Relaxed structures: F-43m BAs(110) on Fddd Ag2SO4(011)

3 cells of BAs(110) on 1 of Ag2SO4(011), with [1-1-2] along [100]; the film is strained by −1.4% and −2.2% in the plane and +0.7% along its normal. The learned potential PET-MAD placed the film on the substrate, for up to three pairs of terminations. DFT then relaxed up to 6 Å on each side of the interface, with the rest of the substrate held and the rest of the film rigid, and the same atoms of each slab alone.

The interface (20 Ag, 42 As, 42 B, 40 O and 10 S atoms), relaxed in r2SCAN+rVV10:
154
Lattice="5.7743 0 0 0 8.098 0 0 0 56" pbc="T T F"
O 3.51 0.457 6.761
O 3.679 4.506 6.759
Ag 1.54 1.268 7.13
Ag 5.655 5.317 7.125
O 5.27 1.856 7.702
O 1.922 5.903 7.709
S 4.416 0.644 7.904
S 2.78 4.694 7.907
O 1.896 3.509 8.063
O 5.301 7.558 8.055
O 3.641 0.815 9.175
O 3.562 4.867 9.173
Ag 5.603 3.493 9.429
Ag 1.594 7.54 9.429
Ag 2.846 2.67 10.427
Ag 4.365 6.719 10.426
O 0.85 1.332 10.721
O 0.593 5.382 10.721
O 4.93 2.666 11.797
O 2.288 6.715 11.797
S 0 1.453 11.935
S 1.444 5.502 11.935
O 4.93 0.24 12.073
O 2.288 4.29 12.073
O 0.844 1.578 13.149
O 0.6 5.627 13.149
Ag 2.887 0.299 13.369
Ag 4.331 4.348 13.369
Ag 1.444 3.473 14.457
Ag 0 7.522 14.457
O 3.487 2.194 14.677
O 3.731 6.243 14.677
O 5.175 3.531 15.753
O 2.043 7.58 15.753
S 4.331 2.318 15.891
S 2.887 6.367 15.891
O 5.175 1.106 16.029
O 2.043 5.155 16.029
O 3.487 2.443 17.105
O 3.731 6.492 17.105
Ag 1.444 1.164 17.325
Ag 0 5.213 17.325
Ag 4.331 0.289 18.412
Ag 2.887 4.338 18.412
O 0.844 3.059 18.632
O 0.6 7.108 18.632
O 2.288 0.347 19.708
O 4.93 4.396 19.708
S 0 3.184 19.846
S 1.444 7.233 19.846
O 4.93 1.971 19.984
O 2.288 6.02 19.984
O 0.85 3.308 21.06
O 0.596 7.37 21.066
Ag 4.282 6.23 21.265
Ag 2.679 1.777 21.426
O 3.686 3.728 22.005
Ag 5.355 1.081 22.366
Ag 1.404 5.203 22.395
S 4.072 3.947 23.415
O 4.969 5.157 23.456
O 3.493 7.807 23.467
O 1.715 1.342 23.776
O 4.816 2.785 23.95
O 1.221 7.069 23.974
S 2.232 0.011 24.155
O 2.855 4.276 24.189
Ag 4.911 6.305 25.416
Ag 1.164 3.19 25.457
O 2.605 0.091 25.672
As 3.717 2.974 26.827
As 5.677 0.21 26.882
As 1.795 5.592 26.859
B 1.861 7.69 26.856
B 5.607 2.244 27.05
B 3.693 4.969 27.14
As 2.84 0.268 28.596
B 2.848 2.315 28.645
As 0.912 2.973 28.65
B 0.93 5.009 28.661
As 4.781 5.701 28.671
B 4.78 7.732 28.665
As 3.802 2.975 30.342
As 1.882 5.682 30.346
B 1.892 7.719 30.326
As 5.733 0.287 30.351
B 5.732 2.311 30.364
B 3.807 5.006 30.366
As 2.847 0.282 32.045
B 2.854 2.318 32.046
As 0.922 2.982 32.045
B 0.929 5.018 32.046
As 4.772 5.681 32.045
B 4.779 7.717 32.046
As 5.734 0.282 33.746
B 5.741 2.318 33.747
As 3.809 2.982 33.746
B 3.816 5.018 33.747
As 1.885 5.681 33.746
B 1.891 7.717 33.747
As 2.847 0.282 35.447
B 2.854 2.318 35.448
As 0.922 2.982 35.447
B 0.929 5.018 35.448
As 4.772 5.681 35.447
B 4.779 7.717 35.448
As 5.734 0.282 37.148
B 5.741 2.318 37.149
As 3.809 2.982 37.148
B 3.816 5.018 37.149
As 1.885 5.681 37.148
B 1.891 7.717 37.149
As 2.847 0.282 38.85
As 0.922 2.982 38.85
As 4.772 5.681 38.85
B 2.854 2.318 38.85
B 0.929 5.018 38.85
B 4.779 7.717 38.85
As 5.734 0.282 40.551
B 5.741 2.318 40.551
As 3.809 2.982 40.551
B 3.816 5.018 40.551
As 1.885 5.681 40.551
B 1.891 7.717 40.551
As 2.847 0.282 42.252
B 2.854 2.318 42.252
As 0.922 2.982 42.252
B 0.929 5.018 42.252
As 4.772 5.681 42.252
B 4.779 7.717 42.252
As 5.734 0.282 43.953
B 5.741 2.318 43.954
As 3.809 2.982 43.953
B 3.816 5.018 43.954
As 1.885 5.681 43.953
B 1.891 7.717 43.954
B 2.854 2.313 45.634
B 0.929 5.012 45.634
B 4.779 7.712 45.634
As 2.846 0.276 45.655
As 0.921 2.975 45.655
As 4.771 5.674 45.655
As 5.745 0.284 47.347
As 3.821 2.984 47.347
As 1.896 5.683 47.347
B 5.74 2.313 47.372
B 3.815 5.013 47.372
B 1.89 7.712 47.372
B 2.621 2.146 48.689
B 0.696 4.845 48.689
B 4.546 7.544 48.689
As 2.767 0.216 49.239
As 0.843 2.915 49.239
As 4.692 5.614 49.239

The strained slab of F-43m BAs(110) alone (42 As and 42 B atoms), relaxed in r2SCAN+rVV10:
84
Lattice="5.7743 0 0 0 8.098 0 0 0 35.84" pbc="T T F"
As 5.618 0.198 6.667
As 3.693 2.897 6.667
As 1.768 5.597 6.667
B 5.475 2.128 7.223
B 3.55 4.827 7.223
B 1.625 7.526 7.223
As 2.829 0.278 8.568
B 2.826 2.308 8.551
As 0.904 2.977 8.568
B 0.901 5.006 8.551
As 4.754 5.677 8.568
B 4.751 7.706 8.551
As 5.705 0.272 10.257
B 5.71 2.304 10.283
As 3.78 2.971 10.257
B 3.785 5.004 10.283
As 1.855 5.67 10.257
B 1.861 7.703 10.283
As 2.822 0.274 11.966
B 2.829 2.311 11.966
As 0.898 2.974 11.966
B 0.905 5.01 11.966
As 4.747 5.673 11.966
B 4.754 7.709 11.966
As 5.71 0.274 13.667
B 5.717 2.311 13.668
As 3.785 2.974 13.667
B 3.792 5.01 13.668
As 1.86 5.673 13.667
B 1.867 7.709 13.668
As 2.822 0.274 15.368
B 2.829 2.311 15.369
As 0.898 2.974 15.368
B 0.905 5.01 15.369
As 4.747 5.673 15.368
B 4.754 7.709 15.369
As 5.71 0.274 17.069
B 5.717 2.311 17.07
As 3.785 2.974 17.069
B 3.792 5.01 17.07
As 1.86 5.673 17.069
B 1.867 7.709 17.07
As 2.822 0.274 18.77
B 2.829 2.311 18.771
As 0.898 2.974 18.77
B 0.905 5.01 18.771
As 4.747 5.673 18.77
B 4.754 7.709 18.771
As 5.71 0.274 20.471
B 5.717 2.311 20.472
As 3.785 2.974 20.471
B 3.792 5.01 20.472
As 1.86 5.673 20.471
B 1.867 7.709 20.472
As 2.822 0.274 22.172
B 2.829 2.311 22.173
As 0.898 2.974 22.172
B 0.905 5.01 22.173
As 4.747 5.673 22.172
B 4.754 7.709 22.173
As 5.71 0.274 23.873
B 5.717 2.311 23.874
As 3.785 2.974 23.873
B 3.792 5.01 23.874
As 1.86 5.673 23.873
B 1.867 7.709 23.874
As 2.821 0.268 25.575
B 2.83 2.305 25.555
As 0.897 2.967 25.575
B 0.905 5.004 25.555
As 4.746 5.666 25.575
B 4.754 7.704 25.555
As 5.721 0.277 27.268
B 5.716 2.306 27.292
As 3.796 2.976 27.268
B 3.791 5.005 27.292
As 1.871 5.675 27.268
B 1.866 7.704 27.292
B 2.597 2.138 28.609
B 0.672 4.837 28.609
B 4.521 7.536 28.609
As 2.743 0.208 29.16
As 0.818 2.907 29.16
As 4.668 5.606 29.16
